Relaxed surfaces of Mg2ZrAs8Ba12Te4 (P2)

Miller indices refer to the conventional cell with roughly a = 6.8 Å, b = 20.6 Å, c = 7.1 Å, beta = 90.2°. A slab's termination, or an adsorbate's site, needn't be the most stable one. Unless it was free, the lattice is the bulk crystal's, which may come from another functional.

A (100) slab (32 As, 48 Ba, 8 Mg, 16 Te and 4 Zr atoms), relaxed in HSE06+D4 with the first 83 atoms held:
108
Lattice="13.9411 0 0 0 20.5089 0 0 0 29.4635" pbc="T T F"
Mg 13.778 0.029 6.986
Te 12.397 8.519 8.116
Te 5.431 8.563 8.146
Ba 8.791 1.681 8.223
Te 8.891 5.176 8.238
Te 1.904 5.297 8.208
Ba 12.712 11.931 8.197
Ba 5.71 11.97 8.211
As 1.446 19.101 8.231
As 12.276 1.457 8.332
Ba 12.356 5.016 8.283
Ba 1.229 15.732 8.253
Ba 8.126 15.686 8.338
Ba 5.426 5.03 8.378
Ba 8.915 8.744 8.419
Ba 1.955 8.806 8.396
Ba 4.988 18.777 8.385
Ba 2.346 1.941 8.547
As 8.96 12.187 8.627
As 2.018 12.254 8.597
As 11.928 15.219 8.558
As 4.869 15.395 8.587
As 5.487 1.625 8.726
Ba 11.469 18.42 8.668
As 8.301 18.918 8.685
Mg 13.883 0.01 10.023
Zr 10.453 13.717 10.065
Zr 3.48 13.793 10.066
Mg 6.941 0.036 10.315
As 12.035 12.194 11.529
As 5.06 12.264 11.534
Ba 12.11 8.74 11.624
Ba 5.148 8.784 11.641
As 1.947 15.305 11.59
As 8.967 15.255 11.613
As 1.42 1.528 11.671
Ba 11.676 1.857 11.736
Ba 8.564 5.004 11.738
Ba 1.59 5.116 11.702
Te 12.074 5.248 11.7
Ba 2.215 18.596 11.69
As 12.488 18.993 11.731
Te 5.095 5.318 11.785
Te 8.633 8.52 11.828
Te 1.663 8.589 11.803
As 8.44 1.533 11.923
Ba 4.776 1.931 11.918
Ba 9.107 18.546 11.867
Ba 12.554 15.596 12.004
Ba 5.566 15.696 11.999
As 5.457 19.03 11.953
Ba 8.445 11.938 12.089
Ba 1.485 11.989 12.082
Mg 13.929 0.024 13.384
Mg 6.949 0.024 13.58
Ba 12.433 11.938 14.874
Ba 5.452 11.989 14.882
As 12.438 1.533 15.04
Ba 2.161 1.931 15.046
Ba 8.324 15.596 14.96
Ba 1.371 15.696 14.964
As 1.48 19.03 15.011
Te 12.245 8.52 15.136
Ba 11.771 18.546 15.097
Ba 9.202 1.857 15.227
Ba 12.314 5.004 15.226
Te 1.842 5.318 15.178
Te 5.274 8.589 15.16
As 8.39 18.993 15.232
As 5.517 1.528 15.292
Ba 5.347 5.116 15.261
Te 8.804 5.248 15.263
Ba 8.768 8.74 15.339
Ba 1.789 8.784 15.323
Ba 4.722 18.596 15.273
As 8.843 12.194 15.434
As 1.877 12.264 15.43
As 4.989 15.305 15.373
As 11.911 15.255 15.35
Mg 13.937 0.036 16.649
Mg 6.995 0.01 16.941
Zr 10.425 13.717 16.899
Zr 3.457 13.793 16.897
As 1.463 1.615 18.214
As 11.92 12.19 18.308
As 4.918 12.256 18.34
Ba 9.414 18.402 18.264
As 12.569 18.936 18.273
Ba 4.595 1.956 18.404
As 8.939 15.201 18.389
As 2.071 15.388 18.361
Ba 4.975 8.808 18.526
Ba 11.957 8.75 18.504
Ba 1.944 18.773 18.545
As 8.618 1.449 18.602
Ba 1.508 5.017 18.55
Ba 8.522 5.009 18.647
Ba 12.772 15.703 18.609
Ba 12.095 1.695 18.721
Te 11.987 5.189 18.685
Te 5.034 5.31 18.718
Ba 1.214 11.943 18.742
Ba 5.716 15.759 18.696
As 5.482 19.127 18.734
Te 1.503 8.544 18.792
Te 8.478 8.504 18.823
Ba 8.147 11.912 18.754
Mg 7.12 0.031 19.957

A (100) slab with S added as an adsorbate (32 As, 48 Ba, 8 Mg, 1 S, 16 Te and 4 Zr atoms), relaxed in HSE06+D4 with the first 83 atoms held:
109
Lattice="13.9411 0 0 0 20.5089 0 0 0 29.4635" pbc="T T F"
Mg 13.778 0.029 6.986
Te 12.397 8.519 8.116
Te 5.431 8.563 8.146
Ba 8.791 1.681 8.223
Te 8.891 5.176 8.238
Te 1.904 5.297 8.208
Ba 12.712 11.931 8.197
Ba 5.71 11.97 8.211
As 1.446 19.101 8.231
As 12.276 1.457 8.332
Ba 12.356 5.016 8.283
Ba 1.229 15.732 8.253
Ba 8.126 15.686 8.338
Ba 5.426 5.03 8.378
Ba 8.915 8.744 8.419
Ba 1.955 8.806 8.396
Ba 4.988 18.777 8.385
Ba 2.346 1.941 8.547
As 8.96 12.187 8.627
As 2.018 12.254 8.597
As 11.928 15.219 8.558
As 4.869 15.395 8.587
As 5.487 1.625 8.726
Ba 11.469 18.42 8.668
As 8.301 18.918 8.685
Mg 13.883 0.01 10.023
Zr 10.453 13.717 10.065
Zr 3.48 13.793 10.066
Mg 6.941 0.036 10.315
As 12.035 12.194 11.529
As 5.06 12.264 11.534
Ba 12.11 8.74 11.624
Ba 5.148 8.784 11.641
As 1.947 15.305 11.59
As 8.967 15.255 11.613
As 1.42 1.528 11.671
Ba 11.676 1.857 11.736
Ba 8.564 5.004 11.738
Ba 1.59 5.116 11.702
Te 12.074 5.248 11.7
Ba 2.215 18.596 11.69
As 12.488 18.993 11.731
Te 5.095 5.318 11.785
Te 8.633 8.52 11.828
Te 1.663 8.589 11.803
As 8.44 1.533 11.923
Ba 4.776 1.931 11.918
Ba 9.107 18.546 11.867
Ba 12.554 15.596 12.004
Ba 5.566 15.696 11.999
As 5.457 19.03 11.953
Ba 8.445 11.938 12.089
Ba 1.485 11.989 12.082
Mg 13.929 0.024 13.384
Mg 6.949 0.024 13.58
Ba 12.433 11.938 14.874
Ba 5.452 11.989 14.882
As 12.438 1.533 15.04
Ba 2.161 1.931 15.046
Ba 8.324 15.596 14.96
Ba 1.371 15.696 14.964
As 1.48 19.03 15.011
Te 12.245 8.52 15.136
Ba 11.771 18.546 15.097
Ba 9.202 1.857 15.227
Ba 12.314 5.004 15.226
Te 1.842 5.318 15.178
Te 5.274 8.589 15.16
As 8.39 18.993 15.232
As 5.517 1.528 15.292
Ba 5.347 5.116 15.261
Te 8.804 5.248 15.263
Ba 8.768 8.74 15.339
Ba 1.789 8.784 15.323
Ba 4.722 18.596 15.273
As 8.843 12.194 15.434
As 1.877 12.264 15.43
As 4.989 15.305 15.373
As 11.911 15.255 15.35
Mg 13.937 0.036 16.649
Mg 6.995 0.01 16.941
Zr 10.425 13.717 16.899
Zr 3.457 13.793 16.897
As 1.434 1.622 18.239
As 12.594 18.9 18.238
As 11.927 12.193 18.307
As 4.911 12.254 18.344
Ba 9.434 18.401 18.339
Ba 4.563 1.928 18.408
As 8.944 15.206 18.392
As 2.079 15.388 18.366
Ba 4.964 8.816 18.525
Ba 11.966 8.777 18.523
As 8.349 1.724 18.553
Ba 1.505 5.004 18.585
Ba 12.779 15.689 18.607
Ba 1.934 18.766 18.554
Ba 8.526 5.169 18.688
Te 11.979 5.164 18.717
Te 5.034 5.301 18.714
Ba 1.223 11.946 18.748
Ba 5.717 15.754 18.695
As 5.483 19.127 18.71
Te 1.503 8.546 18.797
Te 8.477 8.575 18.839
Ba 8.134 11.952 18.763
Ba 12.065 1.583 18.879
Mg 7.065 20.469 20.049
S 9.367 0.433 20.263
